Relaxed structures from a DFT study of these cases:
- an O vacancy with added H near the interface of amorphous HfO2 on amorphous In2O3
- an O vacancy near the interface of amorphous HfO2 on amorphous In2O3

They can include metastable forms and reference structures, such as a clean host or a free molecule. Learned potentials proposed many of the starting structures, and made any amorphous part.

A periodic cell (HHf40In52O157, charge +3), relaxed in HSE06:
250
Lattice="11 0 0 0 11 0 0 0 26.2338" pbc="T T T"
O 10.864 9.522 0.027
O 9.481 7.226 0.347
Hf 7.678 8.157 0.273
O 5.748 9.495 0.297
O 10.936 4.562 0.443
Hf 5.505 5.565 0.35
O 1.018 0.883 0.543
O 3.798 6.507 0.498
In 9.785 0.245 0.645
O 7.695 0.87 0.74
In 1.712 5.721 0.718
O 2.668 3.722 0.983
O 2.725 9.772 1.09
In 5.676 0.396 1.398
In 0.729 2.897 1.377
In 4.171 8.342 1.39
O 3.739 1.345 1.589
O 6.452 7.169 1.628
O 8.618 9.393 1.702
O 9.873 1.987 1.889
In 10.686 8.39 1.942
In 7.916 2.885 2.044
O 5.504 4.675 2.115
O 1.495 7.355 2.108
In 2.083 0.215 2.445
O 6.071 2.084 2.61
In 4.144 3.136 2.691
O 0.988 4.875 2.903
O 8.199 4.711 3.13
O 0.18 10.232 3.088
O 5.604 10.265 3.241
O 1.33 2.025 3.276
In 6.464 5.983 3.443
O 4.168 7.616 3.373
In 7.439 9.276 3.358
In 10.111 5.38 3.615
In 2.306 6.534 3.833
O 10.005 7.472 3.751
In 10.265 1.488 3.914
O 8.23 2.013 4.072
O 3.437 4.587 4.18
In 6.306 1.024 4.527
O 7.151 7.625 4.454
O 2.659 10.615 4.464
O 4.31 2.093 4.618
In 1.526 3.686 4.649
O 10.389 3.485 4.739
In 4.184 9.124 4.833
O 7.841 10.479 4.971
In 0.783 9.678 5.059
O 2.182 8.11 5.345
In 8.239 3.664 5.411
O 6.325 5.101 5.402
O 1.229 5.642 5.618
In 8.913 7.558 5.613
O 10.678 0.514 5.679
O 9.19 5.533 5.719
In 4.734 3.797 5.798
In 3.169 0.974 6.053
O 6.649 2.486 6.146
O 5.085 10.792 6.121
O 1.781 2.648 6.433
O 10.331 8.918 6.469
O 4.596 7.987 6.584
In 8.966 10.61 6.646
In 10.711 4.963 7.045
In 2.532 6.763 7.026
In 5.938 6.395 7.104
O 7.537 7.894 7.167
O 4.101 5.264 7.261
O 4.182 2.406 7.439
In 0.308 1.609 7.52
O 9.638 3.126 7.466
O 1.899 10.983 7.462
In 5.978 1.379 7.734
In 5.736 9.378 7.772
O 7.397 10.798 8.074
O 1.483 5.071 8.214
O 10.116 0.082 8.36
O 10.076 6.5 8.371
In 2.899 3.653 8.492
In 0.252 9.19 8.5
O 7.183 5.191 8.579
O 1.723 7.705 8.725
O 4.744 10.967 8.918
In 8.201 7.132 9.013
O 5.797 7.734 9.064
In 8.633 3.436 9.34
In 2.694 0.392 9.412
O 1.498 2.196 9.36
O 6.584 2.418 9.462
O 9.473 8.833 9.729
In 0.583 6.032 9.831
In 8.693 10.777 9.999
O 10.345 4.324 10.072
In 5.911 4.491 10.086
H 3.266 7.694 10.056
O 1.245 10.135 10.138
O 3.93 4.128 10.232
O 9.258 1.727 10.628
In 5.669 0.861 10.684
O 6.745 10.044 10.888
O 3.473 7.788 11.007
In 0.394 2.903 11.128
O 7.707 7.177 11.074
In 5.724 8.049 11.106
O 3.694 0.914 11.22
O 7.631 4.146 11.279
O 0.321 7.306 11.531
In 1.747 8.807 11.548
O 1.545 4.952 11.582
O 5.51 5.945 11.655
In 9.407 8.07 11.804
In 3.547 5.319 12.049
O 9.021 10.032 12.318
In 8.348 2.547 12.428
O 6.633 1.302 12.457
In 7.427 5.679 12.706
O 1.224 1.849 12.772
In 3.278 2.006 12.88
O 10.218 3.587 12.877
In 0.066 5.512 13.124
In 7.014 10.361 13.087
O 4.381 3.697 13.21
O 9.235 6.526 13.216
O 5.617 8.751 13.161
O 1.209 9.707 13.245
In 10.354 10.559 13.822
O 9.348 1.404 13.961
O 3.626 6.385 13.951
O 7.293 3.527 14.184
O 1.377 4.187 14.375
O 3.734 0.864 14.511
Hf 0.24 2.548 14.552
O 6.358 6.085 14.552
O 0.672 6.627 14.84
Hf 5.44 4.108 14.901
Hf 4.919 7.821 14.871
In 2.321 10.322 14.86
O 9.376 9.112 15.001
O 7.066 0.108 15.079
O 0.6 0.48 15.257
Hf 8.022 2.021 15.543
Hf 2.378 5.619 15.465
O 9.688 3.312 15.648
O 4.145 9.59 15.653
O 3.598 3.96 15.914
Hf 10.584 7.85 16.043
O 6.563 8.287 15.976
O 1.434 8.787 15.99
Hf 4.995 0.504 16.12
O 5.918 2.413 16.098
O 9.291 5.972 16.101
O 3.574 7.14 16.415
Hf 7.408 6.585 16.491
O 9.181 0.729 16.602
O 0.987 2.426 16.591
Hf 8.235 9.94 16.646
O 5.9 5.127 16.727
Hf 9.437 4.367 17.293
O 1.717 5.098 17.337
O 10.35 9.719 17.332
O 8.714 7.996 17.371
O 6.299 10.573 17.414
Hf 0.228 0.626 17.465
O 3.657 1.031 17.461
O 7.998 2.972 17.485
Hf 2.587 3.187 17.576
Hf 2.494 8.347 17.651
O 0.521 7.404 17.975
Hf 6.324 3.836 18.125
O 1.697 10.232 18.183
O 7.78 5.444 18.3
O 4.455 3.263 18.567
O 10.666 4.329 18.792
O 1.598 1.702 18.941
O 8.307 10.101 18.892
O 10.146 1.445 19.04
Hf 10.049 8.617 19.074
O 3.837 9.21 19.137
O 2.888 6.795 19.23
Hf 6.297 9.779 19.223
Hf 1.124 5.785 19.32
O 6.068 7.805 19.265
Hf 3.034 0.254 19.413
O 2.221 4.008 19.581
O 5.078 0.207 19.88
O 9.037 7.188 19.99
Hf 0.286 2.864 20.142
O 6.127 4.459 20.108
Hf 7.183 6.384 20.256
Hf 8.922 0.56 20.442
O 10.45 10.014 20.438
Hf 4.113 3.609 20.541
O 0.444 7.575 20.52
Hf 4.033 7.697 20.533
O 7.248 1.841 20.65
O 3.542 1.763 20.946
O 0.309 4.934 21.123
O 7.083 10.243 21.125
O 2 10.688 21.189
O 9.646 2.415 21.319
O 8.485 5.114 21.332
O 5.464 6.704 21.446
Hf 5.704 0.842 21.701
Hf 0.852 9.138 21.822
Hf 7.465 3.519 21.887
O 3.249 4.79 21.891
Hf 9.902 6.543 21.899
O 1.116 2.487 21.986
O 2.772 8.073 21.996
O 7.79 7.557 22.07
O 5.398 2.869 22.195
O 9.213 0.156 22.412
O 9.99 8.529 22.695
O 4.268 10.907 22.732
Hf 2.51 1.08 22.799
Hf 8.021 9.553 22.928
Hf 1.345 4.45 22.967
O 0.728 6.492 23.067
O 6.439 4.849 23.161
Hf 10.236 1.768 23.288
Hf 6.417 6.853 23.422
O 8.238 2.808 23.545
O 6.769 0.351 23.569
Hf 4.417 4.438 23.614
O 6.118 8.877 23.64
O 0.806 0.532 23.727
O 3.009 2.852 23.775
O 4.513 6.486 23.937
O 1.136 9.001 23.882
O 10.794 3.648 23.97
O 9.319 6.255 23.963
Hf 2.559 7.296 24.048
O 2.511 5.221 24.426
Hf 4.983 10.31 24.587
O 3.124 0.5 24.848
Hf 10.424 7.895 24.765
O 8.527 9.012 24.836
O 3.458 8.951 24.934
O 9.371 1.133 25.033
Hf 7.434 1.775 25.137
In 9.425 4.659 25.296
O 6.851 6.594 25.415
O 4.975 3.946 25.501
Hf 1.743 10.188 25.544
O 5.462 1.162 25.596
O 1.185 7.229 25.6
In 3.555 2.308 25.872
O 7.863 3.581 26.202

A periodic cell (HHf40In52O157, charge +2, net moment 1 μB), relaxed in HSE06:
250
Lattice="11 0 0 0 11 0 0 0 26.2338" pbc="T T T"
O 10.885 9.493 0.035
Hf 5.527 5.524 0.344
O 9.52 7.19 0.345
Hf 7.719 8.115 0.272
O 5.778 9.461 0.31
O 10.973 4.527 0.412
O 3.824 6.461 0.536
In 9.825 0.226 0.646
O 1.045 0.857 0.563
O 7.732 0.837 0.741
In 1.749 5.679 0.672
O 2.703 3.676 1.001
O 2.732 9.729 1.108
In 5.721 0.356 1.405
In 0.752 2.883 1.401
In 4.201 8.315 1.374
O 3.781 1.297 1.608
O 6.485 7.133 1.626
O 8.64 9.353 1.717
O 9.898 1.961 1.91
In 10.719 8.361 1.935
In 7.941 2.854 2.037
O 5.557 4.639 2.119
O 1.503 7.285 2.099
In 2.106 0.186 2.457
O 6.107 2.046 2.622
In 4.188 3.105 2.697
O 0.994 4.805 2.891
O 8.245 4.684 3.127
O 0.213 10.2 3.102
O 1.35 1.988 3.294
O 5.642 10.255 3.288
In 6.521 5.969 3.435
O 4.197 7.618 3.369
In 7.487 9.275 3.392
In 10.15 5.375 3.624
In 2.35 6.508 3.813
O 10.058 7.47 3.772
In 10.289 1.476 3.944
O 8.252 2.001 4.09
O 3.467 4.575 4.169
O 7.205 7.607 4.466
O 2.677 10.62 4.521
In 6.331 1.022 4.571
O 4.345 2.092 4.649
In 1.562 3.658 4.647
O 10.418 3.471 4.778
In 4.216 9.13 4.828
O 7.869 10.472 5.021
In 0.798 9.649 5.068
O 2.223 8.094 5.323
In 8.261 3.666 5.404
O 6.364 5.108 5.409
O 1.263 5.63 5.587
In 8.969 7.566 5.646
O 10.702 0.506 5.713
O 9.211 5.536 5.697
In 4.76 3.818 5.806
In 3.198 0.961 6.126
O 6.687 2.498 6.185
O 5.102 10.825 6.18
O 1.813 2.608 6.424
O 10.378 8.932 6.509
O 4.646 8.038 6.597
In 9 10.594 6.704
In 10.74 4.974 7.008
In 2.574 6.778 7.003
In 6.001 6.45 7.096
O 4.157 5.317 7.243
O 7.595 7.935 7.187
In 0.325 1.635 7.536
O 4.208 2.459 7.459
O 9.675 3.161 7.495
O 1.902 10.97 7.604
In 6.007 1.46 7.817
In 5.724 9.454 7.82
O 7.414 10.857 8.121
O 1.52 5.071 8.172
O 10.078 6.497 8.337
O 10.142 0.132 8.422
In 2.946 3.684 8.544
O 7.256 5.272 8.633
In 0.369 9.299 8.589
O 1.764 7.736 8.677
O 4.725 0.066 8.989
In 8.259 7.232 9.072
O 5.879 7.799 9.081
In 8.66 3.562 9.34
O 1.496 2.237 9.364
O 6.609 2.53 9.535
In 2.674 0.428 9.573
O 9.534 8.906 9.737
In 0.629 6.078 9.755
In 8.664 10.867 10.031
O 10.35 4.422 10.135
H 3.08 7.783 10.117
O 3.999 4.285 10.204
In 5.978 4.621 10.154
O 1.331 10.078 10.374
O 9.261 1.87 10.641
In 5.606 1.004 10.776
O 6.625 10.144 10.904
O 3.405 7.788 11.046
In 0.342 2.888 11.096
In 5.688 8.171 11.1
O 7.795 7.378 11.188
O 3.643 1.213 11.287
O 7.67 4.35 11.397
O 1.615 4.885 11.516
O 0.384 7.251 11.454
O 5.552 6.103 11.67
In 9.563 8.28 11.847
In 1.758 8.83 11.938
In 3.576 5.443 12.005
O 8.929 10.293 12.146
In 8.3 2.683 12.45
O 6.65 1.39 12.496
O 1.097 1.744 12.719
In 7.473 5.944 12.771
O 10.234 3.685 12.903
In 0.132 5.544 12.923
In 3.121 2.257 13.007
O 5.495 8.877 13.146
In 6.978 10.415 13.11
O 4.449 3.817 13.197
O 9.359 6.752 13.389
O 0.11 8.979 13.353
In 10.098 10.749 13.803
O 3.492 6.468 13.889
O 9.275 1.602 14.002
O 1.637 3.981 14.222
O 7.323 3.566 14.298
O 3.692 0.958 14.528
Hf 0.226 2.617 14.52
O 6.259 6.137 14.54
In 2.282 10.36 14.597
O 8.824 9.261 14.694
O 0.629 6.314 14.821
Hf 4.771 7.894 14.796
Hf 5.471 4.148 14.916
O 6.955 0.266 15.107
O 0.567 0.495 15.091
Hf 10.454 7.929 15.2
Hf 2.402 5.506 15.46
Hf 8.028 2.125 15.641
O 1.313 8.768 15.612
O 9.767 3.488 15.714
O 3.966 9.631 15.729
O 6.43 8.389 15.8
O 3.648 3.905 15.917
Hf 4.966 0.531 16.142
O 5.95 2.473 16.237
O 9.141 6.375 16.227
O 3.496 7.105 16.358
O 9.226 0.678 16.528
O 1.039 2.396 16.528
Hf 8.09 9.936 16.519
Hf 7.206 6.746 16.604
O 5.858 5.178 16.753
O 10.037 9.109 16.905
Hf 9.43 4.61 17.302
O 1.784 5.029 17.345
Hf 2.311 8.453 17.343
Hf 0.2 0.775 17.379
O 6.248 10.591 17.446
O 8.095 3.092 17.518
O 3.701 1.039 17.561
Hf 2.631 3.123 17.628
O 7.826 8.256 17.837
O 1.517 10.332 17.856
Hf 6.338 3.858 18.118
O 0.731 7.423 18.07
O 7.719 5.5 18.338
O 4.471 3.312 18.56
O 10.676 4.382 18.762
O 8.518 10.302 18.79
O 1.571 1.644 18.904
Hf 10.011 8.546 18.907
O 10.15 1.497 19.01
O 3.257 9.013 19.099
Hf 6.598 9.612 19.15
Hf 1.254 5.779 19.35
Hf 2.973 0.099 19.365
O 5.857 7.781 19.387
O 2.191 3.859 19.605
O 3.158 6.278 19.564
O 5.003 10.655 19.937
O 9.045 7.179 19.957
Hf 0.293 2.873 20.125
O 6.137 4.421 20.131
Hf 7.155 6.363 20.298
O 10.523 9.891 20.287
Hf 8.992 0.537 20.417
Hf 4.127 3.58 20.538
Hf 4.035 7.665 20.516
O 7.239 1.758 20.591
O 0.469 7.437 20.56
O 3.697 1.626 20.79
O 0.328 4.87 21.14
O 7.241 10.186 21.055
O 1.969 10.678 21.19
O 9.65 2.395 21.324
O 8.467 5.072 21.311
O 5.469 6.658 21.53
Hf 5.683 0.711 21.57
Hf 0.871 9.052 21.769
Hf 7.458 3.445 21.861
Hf 9.931 6.482 21.863
O 1.153 2.423 21.964
O 3.244 4.659 21.956
O 2.775 8.039 22.042
O 7.812 7.511 22.055
O 5.405 2.779 22.162
O 9.337 0.069 22.378
O 10.021 8.466 22.658
O 4.284 10.882 22.741
Hf 2.528 1.031 22.802
Hf 8.067 9.511 22.908
Hf 1.362 4.402 22.984
O 0.724 6.428 23.111
O 6.457 4.769 23.174
Hf 10.265 1.715 23.28
Hf 6.446 6.794 23.425
O 6.802 0.287 23.506
O 8.255 2.743 23.522
Hf 4.442 4.369 23.633
O 6.159 8.822 23.642
O 0.859 0.53 23.791
O 3.029 2.782 23.808
O 9.319 6.211 23.949
O 1.142 8.976 23.863
O 10.81 3.584 23.972
O 4.551 6.411 24.009
Hf 2.594 7.262 24.037
O 2.522 5.178 24.457
Hf 5.021 10.271 24.567
Hf 10.457 7.84 24.736
O 8.569 8.959 24.82
O 3.165 0.436 24.87
O 3.49 8.903 24.94
O 9.387 1.061 25.013
Hf 7.46 1.717 25.11
In 9.445 4.616 25.278
O 6.891 6.543 25.43
O 4.994 3.881 25.529
Hf 1.764 10.136 25.537
O 5.507 1.101 25.586
O 1.227 7.235 25.602
In 3.57 2.246 25.887
O 7.9 3.52 26.186

A periodic cell (HHf40In52O157, charge +1), relaxed in HSE06:
250
Lattice="11 0 0 0 11 0 0 0 26.2338" pbc="T T T"
O 10.882 9.495 0.037
O 9.521 7.182 0.331
Hf 7.722 8.11 0.268
O 5.774 9.456 0.313
O 10.984 4.529 0.413
Hf 5.549 5.516 0.357
O 3.845 6.452 0.537
In 9.828 0.231 0.637
O 1.046 0.86 0.567
In 1.765 5.678 0.643
O 7.737 0.833 0.736
O 2.711 3.674 1.003
O 2.726 9.729 1.103
In 5.73 0.352 1.409
In 0.759 2.889 1.413
In 4.192 8.314 1.365
O 3.788 1.294 1.614
O 6.511 7.116 1.631
O 8.644 9.342 1.717
O 9.9 1.958 1.912
In 10.726 8.355 1.934
In 7.95 2.862 2.045
O 5.573 4.627 2.131
O 1.509 7.275 2.086
In 2.108 0.183 2.457
O 6.122 2.037 2.624
In 4.198 3.099 2.704
O 1.014 4.8 2.899
O 8.287 4.711 3.044
O 0.22 10.193 3.109
O 1.359 1.984 3.297
O 5.658 10.252 3.289
In 6.58 5.938 3.438
O 4.189 7.631 3.357
In 7.494 9.259 3.394
In 10.164 5.357 3.629
In 2.356 6.503 3.806
O 10.071 7.457 3.769
In 10.293 1.464 3.941
O 8.26 2.025 4.109
O 3.482 4.568 4.175
O 7.219 7.592 4.471
O 2.688 10.619 4.516
In 6.352 1.016 4.576
O 4.365 2.086 4.652
In 1.573 3.656 4.658
O 10.435 3.454 4.766
In 4.227 9.126 4.829
O 7.899 10.473 5.007
In 0.816 9.65 5.08
O 2.237 8.089 5.317
O 6.41 5.079 5.414
In 8.327 3.613 5.516
O 1.274 5.626 5.595
In 8.991 7.552 5.645
O 10.704 0.502 5.713
O 9.241 5.52 5.704
In 4.788 3.808 5.809
In 3.214 0.956 6.125
O 6.7 2.468 6.209
O 5.115 10.807 6.172
O 1.821 2.606 6.43
O 10.394 8.922 6.505
O 4.667 8.022 6.591
In 9.008 10.571 6.711
In 2.6 6.768 6.998
In 10.761 4.996 7.053
In 6.027 6.434 7.095
O 4.181 5.306 7.23
O 7.62 7.92 7.183
In 0.34 1.614 7.533
O 4.219 2.448 7.458
O 9.65 3.168 7.461
O 1.919 10.968 7.579
In 6.006 1.433 7.833
In 5.733 9.432 7.828
O 7.423 10.834 8.121
O 1.545 5.076 8.188
O 10.153 0.12 8.419
O 10.11 6.529 8.357
In 2.95 3.665 8.545
O 7.27 5.251 8.629
In 0.373 9.265 8.615
O 1.793 7.728 8.658
O 4.73 0.032 8.982
In 8.267 7.224 9.085
O 5.909 7.77 9.078
O 1.501 2.221 9.35
In 8.661 3.55 9.348
O 6.602 2.505 9.544
In 2.675 0.401 9.567
O 9.54 8.898 9.739
In 0.671 6.1 9.789
In 8.678 10.853 10.045
O 10.384 4.41 10.062
H 3.097 7.735 10.118
O 3.999 4.309 10.189
In 5.984 4.601 10.156
O 1.358 10.037 10.356
O 9.268 1.865 10.622
In 5.622 0.959 10.788
O 6.634 10.109 10.903
O 3.439 7.723 11.037
In 0.358 2.909 11.087
In 5.699 8.142 11.108
O 3.661 1.233 11.246
O 7.817 7.363 11.192
O 7.69 4.325 11.372
O 1.616 4.876 11.513
O 0.458 7.283 11.487
O 5.582 6.073 11.683
In 9.596 8.26 11.854
In 3.578 5.465 11.994
In 1.869 8.916 12.037
O 8.948 10.299 12.139
In 8.306 2.66 12.44
O 6.673 1.348 12.499
O 1.125 1.784 12.703
In 7.487 5.911 12.78
O 10.23 3.678 12.874
In 3.148 2.241 12.987
In 0.152 5.543 12.953
In 7.018 10.373 13.142
O 4.444 3.818 13.183
O 5.526 8.854 13.159
O 9.353 6.69 13.382
O 10.954 8.902 13.41
In 10.084 10.726 13.842
O 3.52 6.42 13.915
O 9.265 1.596 14.004
O 1.588 4.024 14.231
O 7.297 3.576 14.276
In 2.316 10.301 14.396
O 3.71 0.991 14.534
Hf 0.223 2.608 14.504
O 6.27 6.148 14.557
O 8.702 9.284 14.7
Hf 4.739 7.914 14.804
Hf 5.444 4.171 14.911
O 0.617 6.335 14.858
O 6.913 0.298 15.129
O 0.591 0.5 15.064
Hf 10.435 7.944 15.191
Hf 2.386 5.515 15.474
Hf 8.003 2.144 15.63
O 1.265 8.806 15.619
O 9.754 3.499 15.697
O 3.925 9.647 15.75
O 3.624 3.905 15.915
O 6.36 8.396 15.855
Hf 4.921 0.535 16.13
O 5.933 2.508 16.247
O 9.111 6.379 16.231
O 3.462 7.12 16.361
O 9.206 0.699 16.52
O 1.02 2.409 16.523
Hf 8.051 9.967 16.528
Hf 7.177 6.756 16.605
O 5.82 5.199 16.761
O 10.009 9.16 16.893
Hf 0.185 0.775 17.349
Hf 9.422 4.62 17.285
Hf 2.282 8.503 17.297
O 1.775 5.034 17.363
O 8.084 3.109 17.508
O 6.22 10.608 17.466
O 3.68 1.053 17.577
Hf 2.614 3.123 17.629
O 7.83 8.271 17.844
O 1.479 10.347 17.898
Hf 6.317 3.865 18.102
O 0.714 7.444 18.072
O 7.698 5.507 18.335
O 4.451 3.326 18.563
O 10.658 4.394 18.762
O 8.491 10.325 18.795
O 1.554 1.659 18.901
Hf 9.986 8.56 18.879
O 10.14 1.498 19.003
O 3.236 9.02 19.094
Hf 6.578 9.622 19.152
Hf 1.242 5.795 19.34
Hf 2.951 0.106 19.361
O 5.845 7.783 19.371
O 2.173 3.864 19.615
O 3.153 6.26 19.59
O 9.043 7.18 19.95
O 4.981 10.651 19.955
Hf 0.279 2.882 20.114
O 6.126 4.424 20.131
Hf 7.147 6.367 20.281
O 10.497 9.888 20.284
Hf 8.984 0.544 20.412
Hf 4.109 3.596 20.536
Hf 4.022 7.678 20.498
O 7.226 1.763 20.595
O 0.467 7.437 20.57
O 3.685 1.639 20.795
O 0.312 4.879 21.146
O 7.225 10.194 21.062
O 1.948 10.695 21.195
O 9.639 2.404 21.318
O 8.451 5.082 21.311
O 5.465 6.672 21.519
Hf 5.668 0.72 21.568
Hf 0.856 9.061 21.756
Hf 7.441 3.453 21.855
Hf 9.923 6.488 21.851
O 1.136 2.433 21.97
O 3.228 4.664 21.969
O 2.769 8.054 22.034
O 7.806 7.523 22.051
O 5.391 2.789 22.167
O 9.332 0.076 22.379
O 10.014 8.472 22.656
O 4.274 10.893 22.748
Hf 2.516 1.041 22.803
Hf 8.062 9.517 22.905
Hf 1.349 4.412 22.985
O 0.717 6.439 23.117
O 6.445 4.776 23.177
Hf 10.258 1.729 23.272
Hf 6.431 6.802 23.409
O 6.794 0.292 23.515
O 8.243 2.744 23.515
Hf 4.433 4.375 23.636
O 6.155 8.829 23.646
O 0.852 0.546 23.802
O 3.021 2.788 23.817
O 9.316 6.215 23.946
O 1.135 8.99 23.853
O 10.796 3.595 23.976
O 4.534 6.421 23.986
Hf 2.589 7.274 24.019
O 2.507 5.187 24.469
Hf 5.018 10.28 24.567
Hf 10.457 7.842 24.726
O 8.57 8.966 24.819
O 3.162 0.44 24.877
O 3.486 8.908 24.936
O 9.386 1.075 25.011
Hf 7.459 1.724 25.108
In 9.444 4.633 25.291
O 6.879 6.551 25.42
O 4.994 3.887 25.531
Hf 1.758 10.138 25.531
O 5.506 1.105 25.594
O 1.232 7.255 25.599
In 3.571 2.246 25.892
O 7.896 3.529 26.185

A periodic cell (Hf40In52O158), relaxed in r2SCAN:
250
Lattice="11 0 0 0 11 0 0 0 26.2338" pbc="T T T"
Hf 7.697 8.147 0.224
O 5.832 9.496 0.206
Hf 5.431 5.578 0.251
O 9.511 7.188 0.296
O 10.934 4.583 0.392
O 1.047 0.865 0.504
O 3.757 6.552 0.515
In 9.816 0.225 0.64
O 7.718 0.836 0.707
In 1.708 5.745 0.774
O 2.678 3.719 0.958
O 2.784 9.743 1.069
In 5.703 0.386 1.344
In 0.728 2.903 1.32
O 3.76 1.326 1.548
In 4.286 8.359 1.464
O 6.37 7.274 1.607
O 8.633 9.362 1.655
O 9.859 2.02 1.836
In 10.684 8.401 1.912
In 7.899 2.946 1.999
O 5.509 4.686 2.02
O 1.505 7.415 2.145
In 2.098 0.21 2.408
O 6.077 2.08 2.567
In 4.156 3.141 2.646
O 0.988 4.903 2.841
O 8.194 4.839 2.917
O 0.139 10.294 3.016
O 1.333 2.039 3.224
O 5.544 10.205 3.151
In 7.412 9.257 3.307
In 6.414 6.003 3.401
O 4.206 7.556 3.442
In 10.081 5.413 3.549
O 10.003 7.531 3.741
In 10.244 1.524 3.867
In 2.309 6.568 3.868
O 8.209 2.12 4.058
O 3.472 4.586 4.138
O 2.637 10.629 4.427
In 6.297 1.047 4.521
O 7.1 7.638 4.463
O 4.325 2.074 4.592
In 1.546 3.699 4.588
O 10.402 3.532 4.702
In 4.18 9.128 4.861
O 7.829 10.535 4.881
In 0.741 9.706 5.007
O 6.36 5.074 5.367
O 2.17 8.17 5.392
In 8.253 3.667 5.511
O 10.65 0.565 5.644
O 9.174 5.579 5.636
O 1.286 5.67 5.572
In 8.894 7.611 5.605
In 4.734 3.792 5.787
In 3.16 0.961 6.054
O 5.044 10.748 6.119
O 6.648 2.462 6.197
O 1.799 2.667 6.382
O 10.3 8.99 6.456
In 8.909 10.671 6.616
O 4.556 7.971 6.658
In 10.747 5.035 6.932
In 5.98 6.403 7.076
In 2.599 6.865 7.103
O 7.509 7.959 7.164
O 4.149 5.261 7.269
O 4.16 2.396 7.443
O 9.614 3.227 7.414
In 0.286 1.69 7.466
O 1.84 10.985 7.487
In 5.676 9.422 7.841
In 5.978 1.464 7.869
O 1.532 5.157 8.141
O 7.356 10.838 8.082
O 10.047 0.227 8.335
O 10.081 6.535 8.275
In 0.286 9.367 8.433
In 2.942 3.722 8.502
O 7.261 5.255 8.591
O 1.731 7.832 8.886
O 4.706 0.049 9.011
In 8.246 7.235 9.019
O 5.835 7.772 9.14
O 1.458 2.299 9.314
In 8.647 3.568 9.322
In 2.667 0.514 9.454
O 6.601 2.519 9.591
In 0.587 6.07 9.738
O 9.499 8.924 9.669
In 8.633 10.903 9.97
O 10.352 4.419 10.131
In 5.981 4.632 10.143
O 4.009 4.164 10.222
O 1.134 10.327 10.177
O 9.264 1.892 10.654
In 5.555 0.998 10.863
O 6.669 10.168 10.915
In 0.289 2.826 11.088
O 7.842 7.296 11.142
In 5.781 8.19 11.16
O 3.549 1.097 11.325
In 1.721 8.776 11.301
O 7.681 4.391 11.421
O 1.644 4.923 11.536
O 0.307 7.235 11.458
O 5.502 6.083 11.676
In 9.539 8.297 11.786
O 3.587 8.185 12.006
In 3.631 5.202 12.087
O 9.054 10.297 12.076
O 6.691 1.346 12.544
In 8.28 2.711 12.476
O 0.933 1.619 12.752
In 7.503 5.996 12.801
O 10.233 3.703 12.929
In 0.146 5.553 12.928
In 3.017 2.129 13.064
O 4.528 3.536 13.147
O 0.801 9.428 13.094
In 7.168 10.393 13.146
O 6.116 8.583 13.231
O 9.446 6.89 13.45
O 3.496 8.681 13.395
In 10.396 10.873 13.541
O 9.264 1.567 14.014
O 3.959 5.908 14.15
O 1.688 3.859 14.2
O 7.279 3.566 14.313
O 3.655 0.785 14.508
In 2.255 10.181 14.519
Hf 0.184 2.61 14.585
O 6.474 6.127 14.625
Hf 4.847 7.821 14.744
O 9.073 9.353 14.655
O 0.728 6.293 14.801
Hf 5.396 4.194 14.869
O 6.965 0.235 15.133
O 0.6 0.506 15.17
Hf 10.421 7.866 15.293
Hf 2.437 5.409 15.523
Hf 7.981 2.107 15.631
O 1.23 8.721 15.644
O 9.726 3.527 15.7
O 3.936 9.549 15.835
O 3.627 3.754 15.949
O 6.442 8.405 15.868
Hf 4.936 0.468 16.133
O 5.92 2.452 16.238
O 9.198 6.387 16.282
O 3.458 7.055 16.319
Hf 8.132 9.944 16.507
O 9.206 0.699 16.569
O 0.954 2.432 16.601
Hf 7.205 6.732 16.614
O 5.778 5.21 16.775
O 10.042 9.117 16.952
Hf 9.416 4.583 17.335
Hf 2.351 8.442 17.302
Hf 0.186 0.718 17.355
O 1.82 4.976 17.391
O 8.074 3.07 17.523
O 6.258 10.591 17.452
O 3.677 0.997 17.558
Hf 2.625 3.032 17.658
O 7.864 8.239 17.859
O 1.511 10.286 17.881
Hf 6.295 3.836 18.071
O 0.752 7.382 18.063
O 7.712 5.473 18.323
O 4.465 3.247 18.573
O 10.676 4.365 18.78
O 8.519 10.301 18.779
O 1.564 1.581 18.929
Hf 10.044 8.51 18.915
O 10.143 1.484 19.005
O 3.24 8.941 19.122
Hf 6.608 9.58 19.123
Hf 2.962 0.039 19.363
Hf 1.277 5.751 19.352
O 5.856 7.738 19.372
O 2.184 3.806 19.627
O 3.201 6.19 19.597
O 9.088 7.106 19.929
O 4.991 10.616 19.912
Hf 0.291 2.841 20.119
O 6.133 4.402 20.109
Hf 7.158 6.332 20.269
O 10.524 9.866 20.294
Hf 8.983 0.527 20.39
Hf 4.128 3.56 20.537
Hf 4.051 7.609 20.535
O 7.229 1.73 20.55
O 0.507 7.415 20.565
O 3.689 1.598 20.788
O 7.231 10.162 21.029
O 0.34 4.863 21.149
O 1.974 10.64 21.188
O 9.624 2.409 21.307
O 8.469 5.048 21.298
Hf 5.67 0.683 21.538
O 5.494 6.613 21.555
Hf 7.477 3.405 21.821
Hf 9.931 6.459 21.844
Hf 0.886 9.024 21.77
O 3.246 4.655 21.947
O 1.131 2.395 21.964
O 7.825 7.517 21.988
O 5.409 2.756 22.148
O 2.792 7.967 22.069
O 9.332 0.068 22.355
O 10.028 8.46 22.639
O 4.278 10.837 22.7
Hf 2.527 1.003 22.789
Hf 8.067 9.502 22.87
Hf 1.359 4.389 22.992
O 6.49 4.725 23.169
O 0.653 6.398 23.174
Hf 10.264 1.706 23.264
Hf 6.559 6.741 23.426
O 6.801 0.256 23.464
O 8.259 2.711 23.486
Hf 4.467 4.358 23.602
O 6.175 8.77 23.617
O 0.851 0.498 23.768
O 3.014 2.776 23.776
O 1.164 8.947 23.848
O 9.189 6.232 23.891
O 10.795 3.583 23.974
O 4.644 6.373 24.095
Hf 2.634 7.243 24.077
O 2.551 5.176 24.425
Hf 5.044 10.249 24.533
Hf 10.462 7.828 24.714
O 3.165 0.418 24.826
O 8.572 8.968 24.786
O 3.518 8.893 24.905
O 9.39 1.044 24.988
Hf 7.457 1.71 25.083
In 9.398 4.658 25.261
O 5.493 1.123 25.517
O 4.967 3.88 25.507
O 6.936 6.506 25.455
Hf 1.781 10.111 25.519
O 1.233 7.247 25.612
In 3.536 2.251 25.847
O 7.87 3.507 26.117
O 10.885 9.494 26.216
